Relaxed point defects in W2C (P-31m)

Each is one defect in a periodic cell, named by the atoms that it adds and removes. Nearby atoms may have rearranged, and its site needn't be the most stable one. Unless it was free, the lattice is the bulk crystal's, which may come from another functional.

O in place of one C atom (C23OW48), relaxed in r2SCAN:
72
Lattice="0 0 9.488 5.2264 9.0524 0 -10.4528 0 0" pbc="T T T"
C -5.226 0 0.021
W -8.714 0 1.169
W -3.485 0.01 1.179
W -0.854 1.385 1.191
W -6.106 1.503 1.179
W -3.482 3.02 1.169
W -8.612 3.094 1.191
W -6.104 4.526 1.174
W -0.987 4.573 1.191
W -3.481 6.03 1.174
W 1.744 6.032 1.169
W -0.862 7.539 1.179
W 4.358 7.549 1.174
C -7.838 1.508 2.372
C -2.615 1.508 2.372
C -5.226 3.021 2.372
O 0 3.017 2.372
C -5.226 6.035 2.372
C 0 6.037 2.372
C -2.616 7.542 2.372
C 2.616 7.542 2.372
W -6.968 0.01 3.565
W -1.739 0 3.575
W -9.599 1.385 3.553
W -4.347 1.503 3.565
W -6.97 3.02 3.575
W -1.841 3.094 3.553
W -4.349 4.526 3.57
W 0.987 4.573 3.553
W -1.744 6.032 3.575
W 3.481 6.03 3.57
W -4.358 7.549 3.57
W 0.862 7.539 3.565
C -5.226 0 4.723
C -7.832 4.53 4.77
C -2.62 4.531 4.77
C -5.228 9.044 4.77
W -8.713 0.013 5.923
W -6.083 1.491 5.922
W -0.878 1.529 5.904
W -3.472 3.013 5.923
W 1.728 3.001 5.904
W -6.111 4.526 5.928
W -0.85 4.522 5.904
W -3.477 6.023 5.928
W 1.732 6.026 5.923
W -0.863 7.565 5.922
W 4.362 7.555 5.928
W 1.72 9.049 5.922
C -7.846 1.512 7.116
C -2.607 1.512 7.116
C -5.226 3.016 7.116
C 0 3.017 7.116
C -5.226 6.035 7.116
C 0 6.028 7.116
C -2.612 7.545 7.116
C 2.612 7.545 7.116
W -1.74 0.013 8.309
W -4.37 1.491 8.31
W 0.878 1.529 8.328
W -6.981 3.013 8.309
W -1.728 3.001 8.328
W -4.342 4.526 8.304
W 0.85 4.522 8.328
W -1.732 6.026 8.309
W 3.477 6.023 8.304
W -4.362 7.555 8.304
W 0.863 7.565 8.31
W -1.72 9.049 8.31
C -7.833 4.531 9.462
C -2.621 4.53 9.462
C -5.225 9.044 9.462

One C vacancy (C23W48), relaxed in r2SCAN:
71
Lattice="0 0 9.488 5.2264 9.0524 0 -10.4528 0 0" pbc="T T T"
C -0.005 0.024 0.018
C -2.59 4.518 0.018
C 2.595 4.51 0.018
W -8.72 0.015 1.18
W -3.506 0.001 1.189
W -6.087 1.489 1.189
W -0.819 1.581 1.2
W -3.467 3.018 1.18
W 1.654 3.027 1.2
W -0.835 4.445 1.2
W -6.1 4.532 1.167
W -3.488 6.03 1.167
W 1.734 6.019 1.18
W -6.091 7.543 1.167
W -0.859 7.562 1.189
C -7.858 1.52 2.372
C -2.595 1.52 2.372
C -5.226 3.024 2.372
C -5.226 6.035 2.372
C 0 6.013 2.372
C -2.619 7.54 2.372
C 2.619 7.54 2.372
W 0.819 1.581 3.544
W -1.654 3.027 3.544
W 0.835 4.445 3.544
W -6.946 0.001 3.555
W -1.733 0.015 3.564
W -4.366 1.489 3.555
W -6.986 3.018 3.564
W -4.353 4.532 3.577
W -6.965 6.03 3.577
W -1.734 6.019 3.564
W -4.362 7.543 3.577
W 0.859 7.562 3.555
C 0.005 0.024 4.726
C -2.595 4.51 4.726
C 2.59 4.518 4.726
C -5.226 0 4.754
W -8.716 0.01 5.905
W -6.096 1.511 5.918
W -0.868 1.512 5.908
W -3.473 3.018 5.905
W 1.738 3.018 5.908
W -6.108 4.527 5.918
W -0.87 4.522 5.908
W -3.48 6.025 5.918
W 1.737 6.025 5.905
W -0.873 7.544 5.918
W -6.091 7.552 5.918
W 1.743 9.05 5.918
C -7.845 1.512 7.116
C -2.608 1.512 7.116
C -5.226 3.019 7.116
C 0 3.017 7.116
C -5.226 6.035 7.116
C 0 6.029 7.116
C -2.614 7.543 7.116
C 2.614 7.543 7.116
W -1.736 0.01 8.327
W -4.357 1.511 8.314
W 0.868 1.512 8.323
W -6.98 3.018 8.327
W -1.738 3.018 8.323
W -4.345 4.527 8.314
W 0.87 4.522 8.323
W -6.973 6.025 8.314
W -1.737 6.025 8.327
W 0.873 7.544 8.314
W -4.361 7.552 8.314
W -1.743 9.05 8.314
C -5.226 0 9.478

Cu in place of one W atom (C24CuW47), relaxed in r2SCAN:
72
Lattice="0 0 9.488 5.2264 9.0524 0 -10.4528 0 0" pbc="T T T"
C -10.416 0 0.1
C -5.231 0 0.051
Cu -8.47 0 0.91
W -0.922 1.532 1.136
W 4.304 7.52 1.136
W -3.5 0 1.192
W -6.135 1.535 1.179
W -3.478 3.036 1.186
W 1.745 3.049 1.2
W -6.131 4.533 1.188
W -0.905 4.52 1.188
W -3.482 6.004 1.2
W 1.749 6.016 1.186
W -0.909 7.518 1.179
C -7.884 1.492 2.336
C -2.658 7.56 2.336
C -2.618 1.504 2.392
C -5.232 3.018 2.377
C -0.014 2.985 2.366
C -0.006 6.034 2.377
C -5.24 6.068 2.366
C 2.609 7.548 2.392
W -6.991 0 3.534
W -1.731 0 3.587
W -4.373 1.497 3.574
W -9.518 1.557 3.612
W -6.968 3.02 3.573
W -1.755 3.014 3.57
W -4.342 4.535 3.556
W 0.885 4.517 3.556
W -1.741 6.032 3.573
W 3.472 6.038 3.57
W -4.292 7.495 3.612
W 0.853 7.556 3.574
C -10.422 0 4.713
C -5.252 0 4.738
C -2.617 4.526 4.748
C 2.61 4.527 4.748
W -8.733 0 5.944
W -3.487 0 5.916
W -6.087 1.509 5.921
W -0.857 1.501 5.928
W -8.701 3.025 5.918
W -3.487 3.021 5.917
W -6.094 4.534 5.917
W -0.868 4.518 5.917
W -3.474 6.027 5.918
W 1.739 6.031 5.917
W -0.86 7.543 5.921
W -6.084 7.551 5.928
C -7.846 1.509 7.129
C -2.617 1.509 7.106
C -5.235 3.02 7.121
C 0.001 3.006 7.136
C -5.225 6.046 7.136
C -0.008 6.033 7.121
C -2.62 7.544 7.129
C 2.61 7.543 7.106
W -6.862 0 8.228
W -1.744 0 8.301
W -4.364 1.496 8.32
W 0.84 1.456 8.335
W -6.973 2.994 8.335
W -1.738 2.997 8.331
W -4.361 4.527 8.311
W 0.865 4.526 8.311
W -1.747 6.058 8.335
W 3.488 6.055 8.331
W -4.386 7.596 8.335
W 0.862 7.556 8.32
C -2.613 4.521 9.459
C 2.614 4.532 9.459

Cu in place of one C atom (C23CuW48), relaxed in r2SCAN:
72
Lattice="0 0 9.488 5.2264 9.0524 0 -10.4528 0 0" pbc="T T T"
W -1.021 1.408 1.049
W -8.549 2.938 1.049
W -0.883 4.706 1.049
W -8.717 0.004 1.177
W -6.061 1.504 1.177
W -3.477 3.021 1.177
W -6.1 4.536 1.171
W -3.491 6.027 1.171
W 1.742 6.027 1.177
W -6.087 7.541 1.171
W -0.885 7.577 1.177
W 1.72 9.024 1.177
C -7.801 1.486 2.372
C -2.652 1.486 2.372
C -5.226 3.035 2.372
Cu 0 3.017 2.372
C -5.226 6.035 2.372
C 0 6.08 2.372
C -2.628 7.535 2.372
C 2.628 7.535 2.372
W -1.735 0.004 3.567
W -4.391 1.504 3.567
W -6.975 3.021 3.567
W -4.352 4.536 3.573
W -6.961 6.027 3.573
W -1.742 6.027 3.567
W -4.366 7.541 3.573
W 0.885 7.577 3.567
W -1.72 9.024 3.567
W -9.432 1.408 3.695
W -1.904 2.938 3.695
W 0.883 4.706 3.695
C -5.226 0 4.752
C -7.82 4.522 4.77
C -2.619 4.546 4.77
C 5.212 9.038 4.77
W -6.079 1.508 5.918
W -0.893 1.514 5.911
W -8.704 2.996 5.911
W -3.487 3.022 5.943
W -6.104 4.532 5.926
W -0.856 4.543 5.911
W -3.486 6.026 5.926
W 1.748 6.035 5.943
W -6.089 7.546 5.926
W -0.88 7.561 5.918
W -3.487 9.048 5.943
W 1.732 9.036 5.918
C -7.823 1.499 7.116
C -2.63 1.499 7.116
C -5.226 3.018 7.116
C 0 3.017 7.116
C -5.226 6.035 7.116
C 0 6.054 7.116
C -2.614 7.543 7.116
C 2.614 7.543 7.116
W -9.56 1.514 8.321
W -4.374 1.508 8.314
W -6.966 3.022 8.288
W -1.749 2.996 8.321
W -4.349 4.532 8.306
W 0.856 4.543 8.321
W -6.967 6.026 8.306
W -1.748 6.035 8.288
W -4.364 7.546 8.306
W 0.88 7.561 8.314
W -1.732 9.036 8.314
W 3.487 9.048 8.288
C -5.226 0 9.48
C -2.633 4.522 9.462
C 2.619 4.546 9.462
C -5.212 9.038 9.462

Si in place of one W atom (C24SiW47), relaxed in r2SCAN:
72
Lattice="0 0 9.488 5.2264 9.0524 0 -10.4528 0 0" pbc="T T T"
C -5.2 0 0.003
C -10.328 0 0.188
Si -8.397 0 0.903
W -3.501 0 1.203
W -6.091 1.503 1.18
W -0.932 1.531 1.163
W -3.48 3.034 1.192
W 1.731 3.09 1.19
W -6.115 4.527 1.183
W -0.889 4.525 1.183
W -3.495 5.962 1.19
W 1.746 6.018 1.192
W -0.865 7.549 1.18
W 4.294 7.522 1.163
C -7.942 1.412 2.232
C -2.716 7.641 2.232
C -2.621 1.507 2.408
C -5.237 3.021 2.391
C -0.014 2.99 2.369
C -0.011 6.032 2.391
C -5.24 6.062 2.369
C 2.605 7.545 2.408
W -6.976 0 3.537
W -7.026 2.977 3.524
W -1.799 6.076 3.524
W -1.733 0 3.597
W -9.545 1.519 3.596
W -4.375 1.496 3.581
W -1.754 3.03 3.575
W -4.359 4.539 3.562
W 0.868 4.514 3.562
W 3.472 6.023 3.575
W -4.318 7.533 3.596
W 0.851 7.557 3.581
C -10.43 0 4.746
C -5.26 0 4.749
C -7.841 4.499 4.726
C -2.615 4.554 4.726
W -8.706 0 5.937
W -3.493 0 5.929
W -6.106 1.51 5.921
W -0.863 1.506 5.931
W -8.7 3.023 5.92
W -3.477 3.035 5.918
W -6.109 4.528 5.916
W -0.882 4.525 5.916
W -3.474 6.03 5.92
W 1.75 6.017 5.918
W -6.09 7.546 5.931
W -0.879 7.542 5.921
C -7.842 1.506 7.137
C -2.605 1.501 7.117
C -5.233 3.014 7.112
C 0.007 3.004 7.133
C -5.22 6.048 7.133
C -0.007 6.038 7.112
C -2.616 7.546 7.137
C 2.622 7.551 7.117
W -6.953 0 8.328
W -1.673 0 8.329
W -4.352 1.505 8.311
W -6.961 3.013 8.329
W -1.748 3.003 8.323
W -4.353 4.53 8.306
W 0.873 4.523 8.306
W -1.734 6.039 8.329
W 3.479 6.049 8.323
W 0.875 7.548 8.311
W -9.592 1.474 8.351
W -4.365 7.579 8.351
C -2.611 4.51 9.462
C 2.616 4.543 9.462

Si in place of one C atom (C23SiW48), relaxed in r2SCAN:
72
Lattice="0 0 9.488 5.2264 9.0524 0 -10.4528 0 0" pbc="T T T"
W -1.03 1.428 1.051
W -8.561 2.92 1.051
W -0.861 4.704 1.051
W -6.05 1.5 1.177
W -3.492 3.022 1.173
W -6.114 4.538 1.178
W -3.486 6.015 1.178
W 1.75 6.039 1.173
W -6.079 7.552 1.178
W -0.887 7.589 1.177
W -3.484 9.043 1.173
W 1.711 9.016 1.177
C -7.785 1.477 2.372
C -2.668 1.477 2.372
C -5.226 3.034 2.372
Si 0 3.017 2.372
C -5.226 6.035 2.372
C 0 6.098 2.372
C -2.628 7.535 2.372
C 2.628 7.535 2.372
W -4.403 1.5 3.567
W -6.961 3.022 3.571
W -4.339 4.538 3.566
W -6.966 6.015 3.566
W -1.75 6.039 3.571
W -4.373 7.552 3.566
W 0.887 7.589 3.567
W -1.711 9.016 3.567
W 3.484 9.043 3.571
W -9.422 1.428 3.693
W -1.891 2.92 3.693
W 0.861 4.704 3.693
C -5.226 0 4.762
C -7.816 4.519 4.758
C -2.618 4.55 4.758
C 5.208 9.036 4.758
W -6.081 1.512 5.919
W -0.879 1.485 5.933
W -8.686 3.023 5.933
W -3.482 3.027 5.941
W -6.104 4.529 5.932
W -0.888 4.544 5.933
W -3.483 6.028 5.932
W 1.749 6.028 5.941
W -6.092 7.548 5.932
W -0.882 7.556 5.919
W -3.494 9.049 5.941
W 1.737 9.036 5.919
C -7.819 1.497 7.116
C -2.634 1.497 7.116
C -5.226 3.019 7.116
C 0 3.017 7.116
C -5.226 6.035 7.116
C 0 6.059 7.116
C -2.615 7.543 7.116
C 2.615 7.543 7.116
W -9.574 1.485 8.299
W -4.372 1.512 8.313
W -6.971 3.027 8.291
W -1.766 3.023 8.299
W -4.349 4.529 8.3
W 0.888 4.544 8.299
W -6.97 6.028 8.3
W -1.749 6.028 8.291
W -4.361 7.548 8.3
W 0.882 7.556 8.313
W -1.737 9.036 8.313
W 3.494 9.049 8.291
C -5.226 0 9.47
C -2.636 4.519 9.474
C 2.618 4.55 9.474
C -5.208 9.036 9.474

Mo in place of one W atom (C24MoW47), relaxed in r2SCAN:
72
Lattice="0 0 9.488 5.2264 9.0524 0 -10.4528 0 0" pbc="T T T"
C -5.232 0 0.009
C -2.613 4.527 0
C 2.613 4.526 0
Mo -8.727 0 1.184
W -3.495 0 1.176
W -6.099 1.506 1.178
W -0.863 1.498 1.172
W -8.704 3.02 1.178
W -3.482 3.026 1.176
W -6.108 4.528 1.177
W -0.881 4.524 1.177
W -3.478 6.033 1.178
W 1.745 6.027 1.176
W -0.873 7.546 1.178
W -6.089 7.554 1.172
C -7.841 1.514 2.378
C -2.613 1.509 2.368
C -5.227 3.018 2.371
C 0.001 3.015 2.371
C -5.225 6.038 2.371
C 0 6.034 2.371
C -2.615 7.538 2.378
C 2.614 7.544 2.368
W -6.962 0 3.564
W -1.727 0 3.562
W -4.359 1.5 3.566
W 0.872 1.514 3.577
W -6.965 3.03 3.574
W -1.748 3.024 3.566
W -4.346 4.527 3.567
W 0.881 4.525 3.567
W -1.739 6.022 3.574
W 3.478 6.029 3.566
W -4.354 7.538 3.577
W 0.867 7.553 3.566
C -5.226 0 4.742
C 0 0 4.739
C -2.614 4.523 4.746
C 2.613 4.529 4.746
W -8.725 0 5.921
W -3.491 0 5.92
W -6.091 1.503 5.918
W -0.866 1.5 5.92
W -3.48 3.022 5.921
W 1.745 3.028 5.92
W -6.105 4.526 5.92
W -0.879 4.526 5.92
W -3.481 6.025 5.92
W 1.747 6.03 5.921
W -0.865 7.549 5.918
W 4.36 7.553 5.92
C -7.84 1.51 7.112
C -2.614 1.509 7.117
C -5.228 3.018 7.117
C -0.001 3.017 7.118
C -5.227 6.035 7.118
C -0.001 6.035 7.117
C -2.613 7.542 7.112
C 2.612 7.544 7.117
W -6.941 0 8.291
W -1.742 0 8.311
W -4.364 1.5 8.313
W 0.864 1.498 8.309
W -6.976 3.02 8.314
W -1.743 3.023 8.315
W -4.346 4.524 8.312
W 0.88 4.529 8.312
W -6.969 6.029 8.315
W -1.749 6.033 8.314
W -4.362 7.554 8.309
W 0.862 7.553 8.313
C -10.451 0 9.483

Mo in place of one C atom (C23MoW48), relaxed in r2SCAN:
72
Lattice="0 0 9.488 5.2264 9.0524 0 -10.4528 0 0" pbc="T T T"
C -5.226 0 0
Mo 0 0 0
C -2.613 4.526 0
C 2.613 4.526 0
W -8.355 0 1.156
W -3.532 0 1.195
W -6.046 1.503 1.206
W -1.049 1.817 1.156
W -3.505 3.065 1.206
W 1.766 3.058 1.195
W -6.128 4.484 1.206
W -0.901 4.568 1.206
W -3.461 5.994 1.195
W 1.721 5.988 1.206
W 4.177 7.235 1.156
W -0.82 7.549 1.206
C -7.827 1.536 2.404
C -2.643 1.507 2.404
C -5.226 3.017 2.418
C 0.017 3.042 2.404
C -5.21 6.01 2.404
C 0 6.035 2.418
C -2.6 7.517 2.404
C 2.583 7.546 2.404
W -6.969 0 3.61
W -1.775 0 3.604
W -4.359 1.497 3.578
W 0.887 1.537 3.604
W -6.977 3.027 3.578
W -1.742 3.017 3.61
W -4.343 4.529 3.578
W 0.883 4.524 3.578
W -1.75 6.026 3.578
W 3.485 6.035 3.61
W -4.339 7.515 3.604
W 0.867 7.555 3.578
C -5.226 0 4.744
C 0 0 4.744
C -2.613 4.526 4.744
C 2.613 4.526 4.744
W -8.678 0 5.884
W -3.484 0 5.878
W -6.094 1.497 5.91
W -0.887 1.537 5.884
W -3.476 3.027 5.91
W 1.742 3.017 5.878
W -6.109 4.529 5.91
W -0.883 4.524 5.91
W -3.485 6.035 5.878
W 1.75 6.026 5.91
W 4.339 7.515 5.884
W -0.867 7.555 5.91
C -7.81 1.507 7.084
C -2.626 1.536 7.084
C -5.226 3.017 7.07
C -0.017 3.042 7.084
C -5.243 6.01 7.084
C 0 6.035 7.07
C -2.583 7.546 7.084
C 2.6 7.517 7.084
W -6.921 0 8.293
W -2.098 0 8.331
W -4.407 1.503 8.282
W 1.049 1.817 8.331
W -6.948 3.065 8.282
W -1.766 3.058 8.293
W -4.325 4.484 8.282
W 0.901 4.568 8.282
W -1.721 5.988 8.282
W 3.461 5.994 8.293
W -4.177 7.235 8.331
W 0.82 7.549 8.282

Sc in place of one W atom (C24ScW47), relaxed in r2SCAN:
72
Lattice="0 0 9.488 5.2264 9.0524 0 -10.4528 0 0" pbc="T T T"
C -5.229 0 0.027
Sc -8.699 0 1.138
W -0.908 1.529 1.139
W 4.318 7.524 1.139
W -3.497 0 1.185
W -6.09 1.539 1.176
W -3.469 3.027 1.18
W 1.752 3.055 1.203
W -6.113 4.535 1.184
W -0.887 4.517 1.184
W -3.475 5.997 1.203
W 1.757 6.025 1.18
W -0.863 7.514 1.176
C -7.818 1.549 2.396
C -2.613 1.506 2.383
C -5.213 3.027 2.378
C -0.006 2.999 2.369
C 0.013 6.025 2.378
C -5.233 6.054 2.369
C -2.592 7.503 2.396
C 2.614 7.546 2.383
W -6.959 0 3.554
W -1.723 0 3.572
W -9.546 1.541 3.604
W -4.355 1.504 3.578
W -6.953 3.033 3.58
W -1.743 3.009 3.578
W -4.338 4.532 3.564
W 0.888 4.52 3.564
W -1.726 6.02 3.58
W 3.484 6.043 3.578
W -4.319 7.511 3.604
W 0.872 7.549 3.578
C -10.434 0 4.721
C -5.238 0 4.741
C -2.611 4.52 4.749
C 2.616 4.533 4.749
W -8.72 0 5.922
W -3.49 0 5.907
W -6.091 1.508 5.921
W -0.873 1.499 5.911
W -8.705 3.023 5.909
W -3.49 3.025 5.917
W -6.101 4.529 5.926
W -0.875 4.523 5.926
W -3.478 6.03 5.909
W 1.736 6.027 5.917
W -0.864 7.545 5.921
W 4.353 7.554 5.911
C -7.844 1.51 7.119
C -2.625 1.517 7.101
C -5.233 3.023 7.125
C -0.001 3.012 7.114
C -5.228 6.041 7.114
C -0.006 6.029 7.125
C -2.618 7.542 7.119
C 2.602 7.536 7.101
W -6.914 0 8.265
W -1.772 0 8.296
W -4.367 1.499 8.313
W 0.842 1.497 8.295
W -6.973 2.999 8.332
W -1.75 3.019 8.311
W -4.354 4.537 8.314
W 0.872 4.515 8.314
W 3.476 6.034 8.311
W -1.747 6.053 8.332
W -4.384 7.556 8.295
W 0.86 7.553 8.313
C -0.063 0 9.448
C -7.835 4.529 9.471
C -2.608 4.524 9.471

Sc in place of one C atom (C23ScW48), relaxed in r2SCAN:
72
Lattice="0 0 9.488 5.2264 9.0524 0 -10.4528 0 0" pbc="T T T"
W -1.129 1.387 0.89
W -8.476 2.854 0.89
W -0.847 4.811 0.89
W -8.76 0.026 1.203
W -6.035 1.49 1.203
W -3.438 3.047 1.203
W -6.089 4.539 1.161
W -3.5 6.036 1.161
W 1.745 5.98 1.203
W -6.09 7.529 1.161
W -0.886 7.607 1.203
W 1.695 9.007 1.203
C -7.8 1.486 2.372
C -2.653 1.486 2.372
Sc 0 3.017 2.372
C -5.226 3.052 2.372
C -5.226 6.035 2.372
C 0 6.08 2.372
C -2.643 7.526 2.372
C 2.643 7.526 2.372
W -1.693 0.026 3.541
W -4.418 1.49 3.54
W -7.015 3.047 3.541
W -1.745 5.98 3.541
W 0.886 7.607 3.54
W -1.695 9.007 3.54
W -4.364 4.539 3.583
W -6.953 6.036 3.583
W -4.362 7.529 3.583
W -9.323 1.387 3.854
W -1.977 2.854 3.854
W 0.847 4.811 3.854
C -5.226 0 4.756
C -7.79 4.524 4.789
C -2.636 4.571 4.789
C 5.199 9.01 4.789
W -6.083 1.51 5.906
W -0.876 1.48 5.949
W -8.683 3.027 5.949
W -6.083 4.524 5.931
W -0.893 4.545 5.949
W -3.49 6.049 5.931
W 4.346 7.532 5.931
W -0.879 7.556 5.906
W 1.736 9.039 5.906
W -3.493 3.026 5.964
W 1.754 6.038 5.964
W -3.488 9.041 5.964
C -7.797 1.484 7.116
C -2.655 1.484 7.116
C -5.226 3.005 7.116
C 0 3.017 7.116
C -5.226 6.035 7.116
C 0 6.084 7.116
C -2.603 7.55 7.116
C 2.603 7.55 7.116
W -9.577 1.48 8.283
W -4.37 1.51 8.325
W -6.96 3.026 8.267
W -1.77 3.027 8.283
W -4.37 4.524 8.301
W 0.893 4.545 8.283
W -1.754 6.038 8.267
W 3.49 6.049 8.301
W -4.346 7.532 8.301
W 0.879 7.556 8.325
W -1.736 9.039 8.325
W 3.488 9.041 8.267
C -2.663 4.524 9.443
C 2.636 4.571 9.443
C -5.199 9.01 9.443
C -5.226 0 9.476

Pd in place of one W atom (C24PdW47), relaxed in r2SCAN:
72
Lattice="0 0 9.488 5.2264 9.0524 0 -10.4528 0 0" pbc="T T T"
C -0.01 0 0.05
C -5.239 0 0.07
Pd -8.523 0 0.921
W -0.927 1.539 1.118
W 4.3 7.513 1.118
W -3.496 0 1.188
W -6.124 1.549 1.185
W -8.696 3.037 1.202
W -3.475 3.04 1.186
W -6.13 4.535 1.188
W -0.903 4.518 1.188
W -3.47 6.016 1.202
W 1.751 6.013 1.186
W -0.898 7.503 1.185
C -7.85 1.536 2.39
C -2.615 1.502 2.385
C -5.225 3.025 2.378
C -0.01 2.974 2.361
C 0.002 6.027 2.378
C -5.236 6.079 2.361
C -2.623 7.516 2.39
C 2.612 7.551 2.385
W -6.977 0 3.544
W -1.73 0 3.583
W -4.367 1.497 3.573
W -9.51 1.571 3.633
W -6.941 3.045 3.598
W -1.75 3.009 3.567
W -4.333 4.54 3.552
W 0.893 4.512 3.552
W -1.714 6.008 3.598
W 3.476 6.044 3.567
W -4.284 7.481 3.633
W 0.859 7.555 3.573
C -10.424 0 4.706
C -5.244 0 4.739
C -2.62 4.514 4.753
C 2.607 4.538 4.753
W -3.486 0 5.909
W -6.086 1.509 5.921
W -0.861 1.5 5.923
W -8.701 3.026 5.921
W -3.492 3.017 5.913
W -6.097 4.533 5.92
W -0.871 4.519 5.92
W -3.474 6.026 5.921
W 1.735 6.036 5.913
W -0.86 7.543 5.921
W -6.087 7.552 5.923
W -8.751 0 5.96
C -7.849 1.509 7.133
C -2.625 1.513 7.099
C -5.236 3.018 7.121
C -0.006 3.019 7.127
C -5.233 6.033 7.127
C -0.009 6.035 7.121
C -2.622 7.543 7.133
C 2.601 7.539 7.099
W -6.817 0 8.202
W -1.775 0 8.283
W -4.368 1.496 8.32
W 0.812 1.475 8.307
W -6.979 2.996 8.332
W -1.743 3.002 8.326
W -4.366 4.516 8.31
W 0.861 4.537 8.31
W 3.483 6.05 8.326
W -1.753 6.057 8.332
W -4.414 7.578 8.307
W 0.858 7.557 8.32
C -2.614 4.525 9.462
C 2.612 4.528 9.462

Pd in place of one C atom (C23PdW48), relaxed in r2SCAN:
72
Lattice="0 0 9.488 5.2264 9.0524 0 -10.4528 0 0" pbc="T T T"
W -1.125 1.374 0.972
W -8.467 2.865 0.972
W -0.861 4.814 0.972
W -6.044 1.505 1.176
W -3.496 3.012 1.166
W -6.098 4.541 1.165
W -3.497 6.027 1.165
W 1.743 6.048 1.166
W -6.084 7.537 1.165
W -0.895 7.592 1.176
W -3.474 9.046 1.166
W 1.712 9.008 1.176
C -7.775 1.472 2.372
C -2.677 1.472 2.372
C -5.226 3.044 2.372
Pd 0 3.017 2.372
C -5.226 6.035 2.372
C 0 6.109 2.372
C -2.637 7.53 2.372
C 2.637 7.53 2.372
W -4.409 1.505 3.568
W -6.957 3.012 3.578
W -4.355 4.541 3.579
W -6.956 6.027 3.579
W -1.743 6.048 3.578
W -4.368 7.537 3.579
W 0.895 7.592 3.568
W -1.712 9.008 3.568
W 3.474 9.046 3.578
W -9.328 1.374 3.772
W -1.986 2.865 3.772
W 0.861 4.814 3.772
C -5.226 0 4.761
C -7.82 4.514 4.77
C -2.612 4.549 4.77
C 5.206 9.042 4.77
W -6.075 1.511 5.917
W -0.904 1.524 5.905
W -8.708 2.981 5.905
W -6.104 4.534 5.929
W -0.841 4.547 5.905
W -3.488 6.026 5.929
W -6.088 7.545 5.929
W -0.884 7.561 5.917
W 1.733 9.032 5.917
W -3.489 3.035 5.969
W 1.76 6.03 5.969
W -3.497 9.04 5.969
C -7.815 1.494 7.116
C -2.638 1.494 7.116
C -5.226 3.019 7.116
C 0 3.017 7.116
C -5.226 6.035 7.116
C 0 6.064 7.116
C -2.614 7.543 7.116
C 2.614 7.543 7.116
W -9.549 1.524 8.327
W -4.377 1.511 8.315
W -6.964 3.035 8.262
W -1.745 2.981 8.327
W -4.349 4.534 8.303
W 0.841 4.547 8.327
W -6.965 6.026 8.303
W -1.76 6.03 8.262
W -4.365 7.545 8.303
W 0.884 7.561 8.315
W -1.733 9.032 8.315
W 3.497 9.04 8.262
C -5.226 0 9.471
C -2.633 4.514 9.462
C 2.612 4.549 9.462
C -5.206 9.042 9.462
